Relaxed structures from a DFT study of Rh on Mo's site at the 1/2⟨111⟩ 71° mixed dislocation in Mo (Im-3m)

They can include metastable forms and reference structures, such as a clean host or a free molecule. Learned potentials proposed many of the starting structures, and made any amorphous part.

The defect in the dipole's cell (Mo608Rh), relaxed in PBEsol with the first 417 atoms held:
609
Lattice="37.2058 0 -0.4518 1.2365 31.0146 0.4354 0 0 8.1315" pbc="T T T"
Mo 25.064 1.937 -0.149
Mo 32.927 1.933 -0.083
Mo 28.993 4.07 -0.117
Mo 36.82 4.25 -0.085
Mo 21.181 4.267 -0.144
Mo 25.13 6.333 -0.12
Mo 32.86 6.316 -0.112
Mo 17.371 6.608 -0.111
Mo 28.992 8.49 -0.117
Mo 36.648 8.634 -0.127
Mo 21.357 8.67 -0.1
Mo 32.789 10.741 -0.128
Mo 25.204 10.775 -0.101
Mo 21.506 13.174 -0.055
Mo 13.905 9.036 0.001
Mo 17.725 11.089 -0.047
Mo 14.124 13.567 0.037
Mo 17.855 15.637 0.018
Mo 10.41 11.468 0.111
Mo 10.399 15.875 0.106
Mo 6.924 9.01 0.228
Mo 6.688 13.537 0.182
Mo 22.271 30.952 0.219
Mo 3.434 6.584 0.337
Mo 3.089 11.046 0.273
Mo 3.693 2.279 0.429
Mo 7.634 4.643 0.438
Mo 38.205 30.953 0.424
Mo 7.77 0.3 0.521
Mo 15.705 0.194 0.643
Mo 11.747 2.535 0.604
Mo 19.779 2.158 0.719
Mo 15.888 4.507 0.737
Mo 11.963 6.821 0.708
Mo 27.685 1.873 0.775
Mo 35.569 2.031 0.842
Mo 31.592 4.093 0.797
Mo 23.794 4.17 0.767
Mo 27.705 6.286 0.785
Mo 35.445 6.386 0.794
Mo 19.969 6.503 0.786
Mo 31.546 8.502 0.784
Mo 23.896 8.584 0.795
Mo 16.336 8.886 0.841
Mo 27.727 10.72 0.792
Mo 35.31 10.815 0.764
Mo 20.198 10.967 0.831
Mo 23.987 13.062 0.827
Mo 16.582 13.432 0.902
Mo 20.321 15.509 0.894
Mo 5.072 28.987 0.946
Mo 9.275 9.206 1.041
Mo 12.848 11.391 0.952
Mo 9.16 13.642 1.036
Mo 12.898 15.846 0.98
Mo 16.654 17.957 0.961
Mo 9.136 18.08 1.014
Mo 20.443 20.052 0.958
Mo 5.331 20.204 1.024
Mo 12.914 20.298 0.997
Mo 16.745 22.435 0.993
Mo 9.094 22.517 1.004
Mo 20.672 24.516 1.003
Mo 5.196 24.632 0.994
Mo 12.935 24.733 1.003
Mo 16.847 26.849 1.021
Mo 9.049 26.926 0.991
Mo 12.955 29.146 1.013
Mo 5.542 11.198 1.137
Mo 5.418 15.718 1.07
Mo 20.862 28.861 1.069
Mo 24.936 30.825 1.146
Mo 6.079 6.699 1.244
Mo 1.978 8.735 1.219
Mo 1.771 13.242 1.159
Mo 2.253 4.361 1.279
Mo 2.436 0.066 1.365
Mo 6.379 2.417 1.367
Mo 10.411 0.344 1.469
Mo 10.405 4.759 1.465
Mo 18.37 0.067 1.57
Mo 22.428 2.039 1.639
Mo 14.434 2.425 1.569
Mo 30.302 1.872 1.702
Mo 26.396 4.1 1.68
Mo 34.199 4.157 1.712
Mo 18.549 4.379 1.656
Mo 30.28 6.28 1.691
Mo 22.553 6.41 1.687
Mo 14.726 6.717 1.691
Mo 26.442 8.519 1.693
Mo 34.1 8.553 1.686
Mo 18.83 8.77 1.719
Mo 30.258 10.707 1.687
Mo 22.694 10.862 1.719
Mo 15.277 11.234 1.798
Mo 19.039 13.299 1.776
Mo 19.135 17.845 1.843
Mo 11.562 9.219 1.891
Mo 11.65 13.653 1.893
Mo 7.902 15.827 1.942
Mo 15.384 15.757 1.855
Mo 11.649 18.09 1.903
Mo 15.437 20.244 1.889
Mo 7.852 20.278 1.916
Mo 19.283 22.349 1.888
Mo 11.648 22.529 1.905
Mo 7.78 24.703 1.9
Mo 15.511 24.686 1.909
Mo 19.46 26.752 1.932
Mo 11.648 26.949 1.905
Mo 7.714 29.086 1.871
Mo 15.577 29.082 1.937
Mo 7.973 11.368 1.982
Mo 4.231 13.387 2.03
Mo 0.83 6.478 2.149
Mo 4.482 8.855 2.097
Mo 0.609 10.919 2.105
Mo 1.02 2.149 2.216
Mo 4.919 4.491 2.198
Mo 8.834 6.815 2.218
Mo 5.109 0.192 2.293
Mo 9.07 2.532 2.331
Mo 13.05 0.301 2.416
Mo 17.114 2.289 2.507
Mo 13.177 4.653 2.495
Mo 25.064 1.937 2.562
Mo 32.927 1.933 2.628
Mo 28.993 4.07 2.593
Mo 36.82 4.25 2.625
Mo 21.181 4.267 2.567
Mo 25.13 6.333 2.59
Mo 32.86 6.316 2.599
Mo 17.371 6.608 2.6
Mo 28.992 8.49 2.594
Mo 36.648 8.634 2.584
Mo 21.357 8.67 2.61
Mo 32.789 10.741 2.583
Mo 25.204 10.775 2.61
Mo 13.905 9.036 2.712
Mo 17.725 11.089 2.663
Mo 21.506 13.174 2.656
Mo 14.124 13.567 2.748
Mo 17.855 15.637 2.729
Mo 2.414 28.87 2.735
Mo 10.41 11.467 2.822
Mo 10.399 15.875 2.816
Mo 6.629 18.014 2.839
Mo 14.158 18.044 2.789
Mo 17.947 20.157 2.78
Mo 10.383 20.311 2.812
Mo 6.541 22.465 2.813
Mo 14.199 22.5 2.805
Mo 18.088 24.609 2.811
Mo 10.36 24.739 2.807
Mo 6.441 26.862 2.786
Mo 14.244 26.919 2.819
Mo 10.339 29.147 2.796
Mo 6.924 9.01 2.939
Mo 6.688 13.537 2.893
Mo 18.212 28.98 2.86
Mo 22.271 30.952 2.93
Mo 3.434 6.584 3.047
Mo 3.089 11.046 2.983
Mo 3.693 2.279 3.139
Mo 7.634 4.643 3.148
Mo 38.205 30.953 3.135
Mo 7.77 0.3 3.232
Mo 11.747 2.535 3.315
Mo 15.705 0.194 3.353
Mo 19.779 2.158 3.43
Mo 15.888 4.507 3.448
Mo 11.963 6.821 3.419
Mo 27.685 1.873 3.485
Mo 31.592 4.093 3.508
Mo 23.794 4.17 3.477
Mo 27.705 6.286 3.495
Mo 35.445 6.386 3.505
Mo 19.969 6.503 3.497
Mo 31.546 8.502 3.495
Mo 23.896 8.584 3.505
Mo 27.727 10.72 3.502
Mo 35.31 10.815 3.475
Mo 20.198 10.967 3.542
Mo 23.987 13.062 3.537
Mo 35.569 2.031 3.553
Mo 16.336 8.886 3.552
Mo 16.582 13.432 3.612
Mo 20.321 15.509 3.605
Mo 12.848 11.391 3.662
Mo 9.16 13.642 3.746
Mo 12.898 15.846 3.691
Mo 16.654 17.957 3.672
Mo 9.136 18.08 3.725
Mo 20.443 20.052 3.668
Mo 5.331 20.204 3.735
Mo 12.914 20.298 3.707
Mo 16.745 22.435 3.704
Mo 9.094 22.517 3.714
Mo 20.672 24.516 3.713
Mo 5.196 24.632 3.704
Mo 12.935 24.733 3.714
Mo 16.847 26.849 3.732
Mo 9.049 26.926 3.701
Mo 5.072 28.987 3.657
Mo 12.955 29.146 3.724
Mo 9.274 9.205 3.752
Mo 5.542 11.198 3.848
Mo 5.418 15.718 3.78
Mo 20.862 28.861 3.78
Mo 1.978 8.735 3.929
Mo 1.771 13.242 3.869
Mo 24.936 30.825 3.857
Mo 2.253 4.361 3.99
Mo 6.079 6.699 3.954
Mo 2.436 0.066 4.075
Mo 6.379 2.417 4.078
Mo 10.411 0.344 4.179
Mo 10.405 4.759 4.176
Mo 18.37 0.067 4.28
Mo 22.428 2.039 4.349
Mo 14.434 2.425 4.279
Mo 30.302 1.872 4.413
Mo 26.396 4.1 4.39
Mo 34.199 4.157 4.423
Mo 18.549 4.379 4.367
Mo 30.28 6.28 4.402
Mo 22.553 6.41 4.398
Mo 14.726 6.717 4.402
Mo 26.442 8.519 4.404
Mo 34.1 8.553 4.396
Mo 18.83 8.77 4.429
Mo 30.258 10.707 4.397
Mo 22.694 10.862 4.429
Mo 15.277 11.234 4.509
Mo 19.039 13.299 4.487
Mo 11.562 9.219 4.602
Mo 11.65 13.653 4.603
Mo 15.384 15.757 4.565
Mo 19.135 17.845 4.553
Mo 11.649 18.09 4.613
Mo 15.437 20.244 4.6
Mo 7.852 20.278 4.627
Mo 19.283 22.349 4.599
Mo 11.648 22.529 4.616
Mo 7.78 24.703 4.61
Mo 15.511 24.686 4.619
Mo 19.46 26.752 4.642
Mo 11.648 26.949 4.616
Mo 7.714 29.086 4.581
Mo 15.577 29.082 4.647
Mo 7.973 11.368 4.693
Mo 4.231 13.387 4.741
Mo 7.902 15.827 4.653
Mo 4.482 8.855 4.808
Mo 0.609 10.919 4.816
Mo 1.02 2.149 4.926
Mo 4.919 4.491 4.909
Mo 0.83 6.478 4.86
Mo 8.834 6.815 4.928
Mo 5.109 0.192 5.004
Mo 9.07 2.532 5.041
Mo 13.05 0.301 5.126
Mo 17.114 2.289 5.218
Mo 13.177 4.653 5.205
Mo 25.064 1.937 5.272
Mo 32.927 1.933 5.338
Mo 28.993 4.07 5.304
Mo 36.82 4.25 5.336
Mo 21.181 4.267 5.277
Mo 25.13 6.333 5.301
Mo 32.86 6.316 5.309
Mo 17.371 6.608 5.31
Mo 28.992 8.49 5.304
Mo 36.648 8.634 5.294
Mo 21.357 8.67 5.321
Mo 32.788 10.741 5.293
Mo 25.204 10.775 5.32
Mo 13.905 9.036 5.422
Mo 17.725 11.089 5.374
Mo 21.506 13.174 5.366
Mo 17.855 15.637 5.439
Mo 2.414 28.87 5.445
Mo 10.41 11.467 5.532
Mo 14.124 13.567 5.459
Mo 10.399 15.875 5.527
Mo 14.158 18.044 5.5
Mo 17.947 20.157 5.49
Mo 10.383 20.311 5.522
Mo 6.541 22.465 5.524
Mo 14.199 22.5 5.516
Mo 18.088 24.609 5.522
Mo 10.36 24.739 5.518
Mo 6.441 26.862 5.497
Mo 14.244 26.919 5.529
Mo 10.339 29.147 5.507
Mo 6.924 9.01 5.649
Mo 6.688 13.537 5.603
Mo 6.629 18.014 5.55
Mo 18.212 28.98 5.57
Mo 22.271 30.952 5.64
Mo 3.089 11.046 5.694
Mo 3.693 2.279 5.85
Mo 3.434 6.584 5.758
Mo 38.205 30.953 5.845
Mo 7.77 0.3 5.942
Mo 7.634 4.642 5.859
Mo 11.747 2.535 6.025
Mo 15.705 0.194 6.064
Mo 19.779 2.158 6.14
Mo 11.963 6.821 6.129
Mo 27.685 1.873 6.196
Mo 31.592 4.093 6.218
Mo 23.794 4.17 6.188
Mo 15.888 4.507 6.158
Mo 27.705 6.286 6.206
Mo 35.445 6.386 6.215
Mo 19.969 6.503 6.207
Mo 31.546 8.502 6.205
Mo 23.896 8.584 6.216
Mo 27.727 10.72 6.213
Mo 35.31 10.815 6.185
Mo 23.987 13.062 6.248
Mo 35.569 2.031 6.263
Mo 16.336 8.886 6.262
Mo 20.198 10.967 6.252
Mo 16.582 13.432 6.323
Mo 20.321 15.509 6.315
Mo 12.848 11.39 6.373
Mo 12.898 15.846 6.401
Mo 16.654 17.957 6.382
Mo 9.136 18.08 6.435
Mo 20.443 20.052 6.379
Mo 5.331 20.204 6.445
Mo 12.914 20.298 6.418
Mo 16.745 22.435 6.415
Mo 9.094 22.517 6.425
Mo 20.672 24.516 6.424
Mo 5.196 24.632 6.415
Mo 12.935 24.733 6.424
Mo 16.847 26.849 6.442
Mo 9.049 26.926 6.412
Mo 5.072 28.987 6.367
Mo 12.955 29.146 6.434
Mo 9.274 9.206 6.463
Mo 9.16 13.642 6.457
Mo 5.418 15.718 6.491
Mo 20.862 28.861 6.49
Mo 1.978 8.735 6.64
Mo 5.542 11.198 6.558
Mo 1.771 13.242 6.58
Mo 24.936 30.826 6.567
Mo 2.253 4.361 6.7
Mo 6.079 6.699 6.665
Mo 2.436 0.066 6.786
Mo 6.379 2.417 6.789
Mo 10.411 0.344 6.89
Mo 10.405 4.758 6.887
Mo 18.37 0.067 6.991
Mo 14.434 2.425 6.99
Mo 30.302 1.872 7.124
Mo 22.428 2.039 7.06
Mo 26.396 4.1 7.101
Mo 34.199 4.157 7.134
Mo 18.549 4.379 7.078
Mo 30.28 6.28 7.113
Mo 22.553 6.41 7.109
Mo 14.726 6.717 7.113
Mo 26.442 8.519 7.115
Mo 34.1 8.553 7.107
Mo 18.83 8.77 7.14
Mo 30.258 10.707 7.108
Mo 22.694 10.862 7.14
Mo 15.277 11.234 7.22
Mo 19.039 13.299 7.198
Mo 11.562 9.219 7.313
Mo 11.65 13.653 7.314
Mo 15.384 15.757 7.276
Mo 19.135 17.845 7.264
Mo 11.649 18.09 7.324
Mo 15.437 20.244 7.311
Mo 7.852 20.278 7.338
Mo 19.283 22.349 7.31
Mo 11.648 22.529 7.327
Mo 7.78 24.703 7.321
Mo 15.511 24.686 7.33
Mo 11.648 26.949 7.327
Mo 7.714 29.086 7.292
Mo 7.973 11.368 7.404
Mo 7.902 15.827 7.364
Mo 19.46 26.752 7.353
Mo 15.577 29.082 7.358
Mo 4.482 8.855 7.519
Mo 0.609 10.919 7.527
Mo 4.231 13.387 7.452
Mo 1.02 2.149 7.637
Mo 4.919 4.491 7.62
Mo 0.83 6.478 7.571
Mo 8.834 6.815 7.639
Mo 5.109 0.192 7.715
Mo 13.05 0.301 7.837
Mo 9.07 2.532 7.752
Mo 17.114 2.289 7.929
Mo 13.177 4.653 7.916
Mo 14.158 18.044 8.211
Mo 17.947 20.157 8.201
Mo 10.383 20.311 8.233
Mo 6.541 22.465 8.235
Mo 14.199 22.5 8.227
Mo 18.088 24.609 8.233
Mo 10.36 24.739 8.229
Mo 6.441 26.862 8.208
Mo 14.244 26.919 8.24
Mo 2.414 28.87 8.156
Mo 10.339 29.147 8.218
Mo 6.629 18.014 8.261
Mo 18.212 28.98 8.281
Mo 36.503 13.11 -0.168
Mo 28.991 12.931 -0.113
Mo 32.738 15.191 -0.15
Mo 25.259 15.269 -0.064
Mo 28.995 17.375 -0.098
Mo 21.606 17.722 0.013
Mo 25.378 19.797 -0.005
Mo 21.816 22.248 0.07
Mo 25.897 24.308 0.09
Mo 22.09 26.641 0.131
Mo 2.951 15.58 0.202
Mo 26.202 28.599 0.214
Mo 30.21 26.251 0.301
Mo 30.231 30.674 0.315
Mo 34.253 28.591 0.415
Mo 34.539 24.299 0.551
Mo 35.224 15.297 0.723
Mo 35.104 19.816 0.666
Mo 31.503 12.94 0.776
Mo 27.743 15.179 0.812
Mo 31.483 17.377 0.76
Mo 27.816 19.656 0.838
Rh 31.423 21.747 0.774
Mo 24.066 17.594 0.889
Mo 24.315 22.136 0.948
Mo 1.46 22.285 1.027
Mo 24.745 26.517 1.047
Mo 1.176 26.656 0.962
Mo 1.667 17.774 1.086
Mo 28.603 24.21 1.058
Mo 28.889 28.484 1.174
Mo 32.974 26.336 1.327
Mo 32.869 30.713 1.263
Mo 36.942 28.734 1.358
Mo 37.556 19.97 1.524
Mo 37.202 24.435 1.456
Mo 37.693 15.436 1.591
Mo 33.955 17.478 1.616
Mo 33.767 22.013 1.609
Mo 26.483 12.978 1.711
Mo 34.011 13.004 1.661
Mo 30.241 15.147 1.687
Mo 30.234 19.536 1.7
Mo 22.788 15.385 1.772
Mo 26.525 17.466 1.754
Mo 22.923 19.933 1.837
Mo 26.763 21.996 1.792
Mo 3.992 22.385 1.917
Mo 23.266 24.411 1.898
Mo 3.819 26.769 1.875
Mo 4.139 17.907 1.961
Mo 27.447 26.376 1.994
Mo 23.524 28.733 1.99
Mo 27.591 30.719 2.08
Mo 31.749 24.124 2.218
Mo 31.563 28.475 2.155
Mo 35.529 30.821 2.204
Mo 35.707 26.517 2.297
Mo 36.174 22.159 2.42
Mo 36.503 13.11 2.542
Mo 36.413 17.628 2.476
Mo 32.672 19.657 2.51
Mo 28.99 12.931 2.598
Mo 32.739 15.192 2.562
Mo 25.258 15.268 2.647
Mo 28.99 17.363 2.617
Mo 29.142 21.816 2.572
Mo 21.605 17.722 2.723
Mo 25.379 19.796 2.704
Mo 21.814 22.248 2.781
Mo 25.9 24.305 2.804
Mo 2.604 24.542 2.805
Mo 22.09 26.641 2.842
Mo 2.952 15.58 2.912
Mo 2.829 20.1 2.85
Mo 26.204 28.597 2.926
Mo 30.22 26.244 3.003
Mo 30.231 30.673 3.025
Mo 34.25 28.587 3.122
Mo 34.544 24.321 3.263
Mo 35.224 15.297 3.433
Mo 35.106 19.812 3.374
Mo 31.504 12.94 3.486
Mo 27.743 15.179 3.523
Mo 31.482 17.376 3.472
Mo 31.405 21.792 3.484
Mo 24.067 17.594 3.6
Mo 27.808 19.645 3.55
Mo 24.313 22.136 3.66
Mo 1.455 22.284 3.74
Mo 1.176 26.655 3.674
Mo 1.666 17.775 3.797
Mo 28.648 24.19 3.759
Mo 24.745 26.516 3.759
Mo 28.89 28.485 3.884
Mo 32.978 26.352 4.034
Mo 32.869 30.714 3.972
Mo 36.942 28.734 4.068
Mo 37.555 19.971 4.234
Mo 37.2 24.434 4.169
Mo 37.693 15.436 4.301
Mo 33.952 17.485 4.322
Mo 33.723 21.993 4.303
Mo 26.483 12.979 4.422
Mo 34.01 13.004 4.372
Mo 30.24 15.147 4.398
Mo 30.245 19.563 4.402
Mo 22.788 15.385 4.482
Mo 26.525 17.463 4.467
Mo 22.923 19.933 4.548
Mo 26.764 21.996 4.493
Mo 3.993 22.385 4.628
Mo 23.266 24.411 4.609
Mo 3.819 26.769 4.585
Mo 4.139 17.907 4.671
Mo 27.457 26.369 4.701
Mo 23.524 28.733 4.701
Mo 27.591 30.72 4.79
Mo 31.76 24.208 4.938
Mo 31.564 28.479 4.867
Mo 35.528 30.82 4.915
Mo 35.708 26.518 5.012
Mo 36.151 22.16 5.135
Mo 36.413 17.626 5.187
Mo 32.675 19.645 5.241
Mo 28.991 12.931 5.309
Mo 36.503 13.109 5.253
Mo 32.74 15.189 5.271
Mo 28.998 17.382 5.329
Mo 29.112 21.799 5.306
Mo 25.258 15.268 5.357
Mo 21.606 17.722 5.434
Mo 25.378 19.799 5.415
Mo 21.813 22.248 5.491
Mo 25.907 24.303 5.514
Mo 2.602 24.542 5.517
Mo 2.951 15.58 5.623
Mo 2.828 20.1 5.561
Mo 22.09 26.641 5.552
Mo 26.204 28.598 5.635
Mo 30.215 26.265 5.715
Mo 30.231 30.673 5.736
Mo 34.251 28.587 5.833
Mo 34.538 24.308 5.973
Mo 35.223 15.298 6.143
Mo 35.105 19.815 6.084
Mo 31.504 12.94 6.197
Mo 27.743 15.18 6.232
Mo 31.481 17.381 6.184
Mo 31.382 21.837 6.189
Mo 24.066 17.594 6.31
Mo 27.809 19.651 6.269
Mo 24.321 22.138 6.368
Mo 1.459 22.284 6.449
Mo 1.176 26.656 6.384
Mo 1.665 17.775 6.507
Mo 28.668 24.197 6.468
Mo 24.747 26.516 6.467
Mo 28.889 28.486 6.594
Mo 32.871 30.715 6.684
Mo 32.991 26.357 6.757
Mo 36.942 28.734 6.779
Mo 37.554 19.971 6.944
Mo 37.196 24.432 6.879
Mo 37.693 15.434 7.012
Mo 33.962 17.466 7.033
Mo 33.701 21.989 7.043
Mo 26.483 12.978 7.132
Mo 34.012 13.003 7.083
Mo 30.241 15.148 7.107
Mo 30.248 19.577 7.125
Mo 22.787 15.385 7.193
Mo 26.524 17.465 7.177
Mo 26.766 21.999 7.215
Mo 22.922 19.934 7.257
Mo 3.993 22.385 7.338
Mo 23.265 24.412 7.32
Mo 3.819 26.769 7.296
Mo 4.14 17.907 7.382
Mo 27.452 26.376 7.408
Mo 23.524 28.733 7.411
Mo 27.591 30.719 7.501
Mo 31.682 24.193 7.634
Mo 31.566 28.478 7.578
Mo 35.528 30.82 7.625
Mo 35.706 26.515 7.722
Mo 36.163 22.158 7.836
Mo 36.413 17.629 7.898
Mo 32.689 19.632 7.936
Mo 29.112 21.863 8.028
Mo 2.602 24.542 8.226
Mo 2.827 20.099 8.271
